Relaxed structures: P-6m2 InSe(0001) on P4/nmm LaOCl(001)

6 cells of InSe(0001) on 5 of LaOCl(001), with [1-210] along [100]; the film is strained by +1.8% and −2.0% in the plane and +0.2% along its normal. The learned potential PET-MAD placed the film on the substrate, for up to three pairs of terminations. DFT then relaxed up to 6 Å on each side of the interface, with the rest of the substrate held and the rest of the film rigid, and the same atoms of each slab alone.

The interface (30 Cl, 48 In, 30 La, 30 O and 48 Se atoms), relaxed in r2SCAN+rVV10:
186
Lattice="4.0991 0 0 0 20.4956 0 0 0 67.2" pbc="T T F"
Cl 2.048 0.003 7.18
Cl 2.048 4.102 7.18
Cl 2.048 8.201 7.18
Cl 2.048 12.3 7.18
Cl 2.048 16.399 7.18
La 0.003 2.049 8.594
La 0.003 6.148 8.594
La 0.003 10.247 8.594
La 0.003 14.347 8.594
La 0.003 18.446 8.594
O 0.005 0.001 9.808
O 2.054 2.05 9.805
O 0.005 4.1 9.808
O 2.054 6.149 9.805
O 0.005 8.199 9.808
O 2.054 10.248 9.805
O 0.005 12.298 9.808
O 2.054 14.347 9.805
O 0.005 16.397 9.808
O 2.054 18.446 9.805
La 2.052 0.002 11.016
La 2.052 4.101 11.016
La 2.052 8.2 11.016
La 2.052 12.299 11.016
La 2.052 16.398 11.016
Cl 0 2.05 12.368
Cl 0 6.149 12.368
Cl 0 10.248 12.368
Cl 0 14.347 12.368
Cl 0 18.446 12.368
Cl 2.05 0 14.171
Cl 2.05 4.099 14.171
Cl 2.05 8.198 14.171
Cl 2.05 12.297 14.171
Cl 2.05 16.396 14.171
La 0 2.05 15.502
La 0 6.149 15.502
La 0 10.248 15.502
La 0 14.347 15.502
La 0 18.446 15.502
O 0 0 16.714
O 2.05 2.05 16.714
O 0 4.099 16.714
O 2.05 6.149 16.714
O 0 8.198 16.714
O 2.05 10.248 16.714
O 0 12.297 16.714
O 2.05 14.347 16.714
O 0 16.396 16.714
O 2.05 18.446 16.714
La 2.05 0 17.927
La 2.05 4.099 17.927
La 2.05 8.198 17.927
La 2.05 12.297 17.927
La 2.05 16.396 17.927
Cl 0 2.05 19.258
Cl 0 6.149 19.258
Cl 0 10.248 19.258
Cl 0 14.347 19.258
Cl 0 18.446 19.258
Cl 2.05 0 21.06
Cl 2.05 4.099 21.06
Cl 2.05 8.198 21.06
Cl 2.05 12.297 21.06
Cl 2.05 16.396 21.06
La 0 2.045 22.395
La 0.006 6.14 22.391
La 4.096 10.248 22.387
La 0.006 14.356 22.389
La 0 18.452 22.395
O 4.097 0 23.606
O 2.047 2.046 23.606
O 0.004 4.091 23.601
O 2.061 6.144 23.598
O 0 8.194 23.598
O 2.039 10.248 23.593
O 0 12.302 23.596
O 2.061 14.352 23.597
O 0.004 16.405 23.601
O 2.047 18.45 23.606
La 2.048 0 24.825
La 2.054 4.092 24.817
La 2.05 8.195 24.803
La 2.051 12.302 24.801
La 2.055 16.404 24.816
Cl 4.074 2.034 26.204
Cl 0.072 6.117 26.177
Cl 4.014 10.249 26.17
Cl 0.075 14.377 26.174
Cl 4.071 18.462 26.202
Se 3.124 0.012 29.37
Se 1.115 3.458 29.384
Se 3.111 6.878 29.431
Se 1.126 10.262 29.439
Se 3.112 13.646 29.431
Se 1.113 17.061 29.384
In 1.081 1.131 30.638
In 3.157 18.189 30.64
In 3.158 4.551 30.665
In 1.07 7.959 30.703
In 3.167 11.35 30.704
In 1.07 14.764 30.677
In 1.092 1.117 33.441
In 3.146 18.194 33.441
In 3.147 4.533 33.452
In 1.092 7.948 33.469
In 3.147 11.363 33.468
In 1.092 14.778 33.457
Se 3.144 0.012 34.718
Se 1.095 3.428 34.718
Se 3.144 6.844 34.718
Se 1.095 10.26 34.718
Se 3.144 13.676 34.718
Se 1.095 17.091 34.718
Se 1.094 1.143 37.854
Se 3.143 4.559 37.854
Se 1.094 7.975 37.854
Se 3.143 11.391 37.854
Se 1.094 14.807 37.854
Se 3.143 18.223 37.854
In 3.143 2.251 39.123
In 1.093 5.667 39.123
In 3.143 9.083 39.123
In 1.093 12.499 39.123
In 3.143 15.915 39.123
In 1.093 19.331 39.123
In 3.145 2.243 41.912
In 1.095 5.659 41.912
In 3.145 9.075 41.912
In 1.095 12.491 41.912
In 3.145 15.907 41.912
In 1.095 19.323 41.912
Se 1.095 1.137 43.181
Se 3.144 4.553 43.181
Se 1.095 7.969 43.181
Se 3.144 11.385 43.181
Se 1.095 14.801 43.181
Se 3.144 18.217 43.181
Se 3.143 0.019 46.318
Se 1.093 3.435 46.318
Se 3.143 6.851 46.318
Se 1.093 10.267 46.318
Se 3.143 13.683 46.318
Se 1.093 17.099 46.318
In 1.093 1.125 47.587
In 3.143 4.541 47.587
In 1.093 7.956 47.587
In 3.143 11.373 47.587
In 1.093 14.788 47.587
In 3.143 18.204 47.587
In 1.095 1.117 50.376
In 3.145 4.533 50.376
In 1.095 7.949 50.376
In 3.145 11.364 50.376
In 1.095 14.78 50.376
In 3.145 18.196 50.376
Se 3.144 0.012 51.646
Se 1.095 3.428 51.646
Se 3.144 6.844 51.646
Se 1.095 10.26 51.646
Se 3.144 13.676 51.646
Se 1.095 17.091 51.646
Se 1.094 1.143 54.782
Se 3.143 4.559 54.782
Se 1.094 7.975 54.782
Se 3.143 11.391 54.782
Se 1.094 14.807 54.782
Se 3.143 18.223 54.782
In 3.143 2.251 56.051
In 1.093 5.667 56.051
In 3.143 9.083 56.051
In 1.093 12.499 56.051
In 3.143 15.915 56.051
In 1.093 19.331 56.051
In 3.154 2.246 58.845
In 1.105 5.662 58.845
In 3.154 9.078 58.845
In 1.105 12.493 58.845
In 3.154 15.909 58.845
In 1.105 19.325 58.845
Se 1.104 1.14 60.116
Se 3.154 4.556 60.116
Se 1.104 7.971 60.116
Se 3.154 11.387 60.116
Se 1.104 14.803 60.116
Se 3.154 18.219 60.116

The strained slab of P-6m2 InSe(0001) alone (48 In and 48 Se atoms), relaxed in r2SCAN+rVV10:
96
Lattice="4.0991 0 0 0 20.4956 0 0 0 44.8" pbc="T T F"
Se 3.153 0.015 7.036
Se 1.104 3.432 7.034
Se 3.154 6.847 7.033
Se 1.103 10.262 7.034
Se 3.153 13.679 7.035
Se 1.104 17.094 7.035
In 1.105 1.121 8.306
In 3.155 4.538 8.306
In 1.104 7.952 8.305
In 3.153 11.368 8.306
In 1.104 14.783 8.306
In 3.154 18.2 8.306
In 1.096 1.122 11.1
In 3.145 4.538 11.1
In 1.095 7.954 11.1
In 3.145 11.369 11.1
In 1.096 14.785 11.1
In 3.145 18.201 11.1
Se 3.145 0.017 12.368
Se 1.096 3.433 12.368
Se 3.145 6.849 12.368
Se 1.096 10.265 12.368
Se 3.145 13.681 12.368
Se 1.096 17.097 12.368
Se 1.095 1.149 15.504
Se 3.144 4.564 15.504
Se 1.095 7.98 15.504
Se 3.144 11.396 15.504
Se 1.095 14.812 15.504
Se 3.144 18.228 15.504
In 3.144 2.256 16.773
In 1.095 5.672 16.773
In 3.144 9.088 16.773
In 1.095 12.504 16.773
In 3.144 15.92 16.773
In 1.095 19.336 16.773
In 3.146 2.248 19.563
In 1.096 5.664 19.563
In 3.146 9.08 19.563
In 1.096 12.496 19.563
In 3.146 15.912 19.563
In 1.096 19.328 19.563
Se 1.096 1.142 20.832
Se 3.146 4.558 20.832
Se 1.096 7.974 20.832
Se 3.146 11.39 20.832
Se 1.096 14.806 20.832
Se 3.146 18.222 20.832
Se 3.144 0.024 23.969
Se 1.095 3.44 23.969
Se 3.144 6.856 23.969
Se 1.095 10.272 23.969
Se 3.144 13.688 23.969
Se 1.095 17.104 23.969
In 1.095 1.13 25.238
In 3.144 4.546 25.238
In 1.095 7.962 25.238
In 3.144 11.378 25.238
In 1.095 14.793 25.238
In 3.144 18.209 25.238
In 1.096 1.122 28.027
In 3.146 4.538 28.027
In 1.096 7.954 28.027
In 3.146 11.37 28.027
In 1.096 14.786 28.027
In 3.146 18.201 28.027
Se 3.145 0.017 29.296
Se 1.096 3.433 29.296
Se 3.145 6.849 29.296
Se 1.096 10.265 29.296
Se 3.145 13.681 29.296
Se 1.096 17.097 29.296
Se 1.095 1.149 32.433
Se 3.144 4.564 32.433
Se 1.095 7.98 32.433
Se 3.144 11.396 32.433
Se 1.095 14.812 32.433
Se 3.144 18.228 32.433
In 3.144 2.256 33.702
In 1.095 5.672 33.702
In 3.144 9.088 33.702
In 1.095 12.504 33.702
In 3.144 15.92 33.702
In 1.095 19.336 33.702
In 3.155 2.251 36.496
In 1.106 5.667 36.496
In 3.155 9.083 36.496
In 1.106 12.498 36.496
In 3.155 15.915 36.496
In 1.106 19.33 36.496
Se 1.105 1.145 37.767
Se 3.155 4.561 37.767
Se 1.105 7.976 37.767
Se 3.155 11.393 37.767
Se 1.105 14.808 37.767
Se 3.155 18.224 37.767
